Relaxed crystal structures

La5SnTe4 (I4/m), relaxed in r2SCAN+rVV10:
{"group": "I4/m", "cell": {"a": 10.281, "c": 6.484}, "sites": [["La", "2a", 0, 0, 0], ["La", "8h", 0.2059, 0.4003, 0], ["Sn", "2b", 0, 0, 0.5], ["Te", "8h", 0.0982, 0.6982, 0]]}

SrLa2Te3 (P-3m1), relaxed in r2SCAN+rVV10:
{"group": "P-3m1", "cell": {"a": 4.616, "c": 11.339}, "sites": [["Sr", "1a", 0, 0, 0], ["La", "2d", "1/3", "2/3", 0.3456], ["Te", "1b", 0, 0, 0.5], ["Te", "2d", "1/3", "2/3", 0.8282]]}

SrLa2Te3 (C2/m), relaxed in r2SCAN+rVV10:
{"group": "C2/m", "cell": {"a": 7.964, "b": 13.789, "c": 8.027, "beta": 109.36}, "sites": [["Sr", "4g", 0, 0.1665, 0], ["La", "2b", 0, 0.5, 0], ["La", "2c", 0, 0, 0.5], ["La", "4h", 0, 0.6695, 0.5], ["Te", "4i", 0.2528, 0, 0.254], ["Te", "8j", 0.2494, 0.334, 0.25]]}

La5GeTe4 (I4/m), relaxed in r2SCAN+rVV10:
{"group": "I4/m", "cell": {"a": 10.182, "c": 6.424}, "sites": [["La", "2a", 0, 0, 0], ["La", "8h", 0.218, 0.4033, 0], ["Ge", "2b", 0, 0, 0.5], ["Te", "8h", 0.0939, 0.6964, 0]]}

LiLa2Te3 (Immm), relaxed in r2SCAN+rVV10:
{"group": "Immm", "cell": {"a": 4.501, "b": 6.426, "c": 13.453}, "sites": [["Li", "2a", 0, 0, 0], ["La", "4i", 0, 0, 0.3324], ["Te", "2d", 0.5, 0, 0.5], ["Te", "4j", 0.5, 0, 0.1564]]}

SrLa3Te4 (Cmmm), relaxed in r2SCAN+rVV10:
{"group": "Cmmm", "cell": {"a": 9.213, "b": 13.011, "c": 4.592}, "sites": [["Sr", "2a", 0, 0, 0], ["La", "2b", 0.5, 0, 0], ["La", "4f", 0.25, 0.25, 0.5], ["Te", "4h", 0.2513, 0, 0.5], ["Te", "4i", 0, 0.2502, 0]]}

La4GeTe3 (Cmmm), relaxed in r2SCAN+rVV10:
{"group": "Cmmm", "cell": {"a": 9.143, "b": 12.855, "c": 4.522}, "sites": [["La", "4g", 0.2705, 0, 0], ["La", "4j", 0, 0.2618, 0.5], ["Ge", "2c", 0.5, 0, 0.5], ["Te", "2d", 0, 0, 0.5], ["Te", "4e", 0.25, 0.25, 0]]}
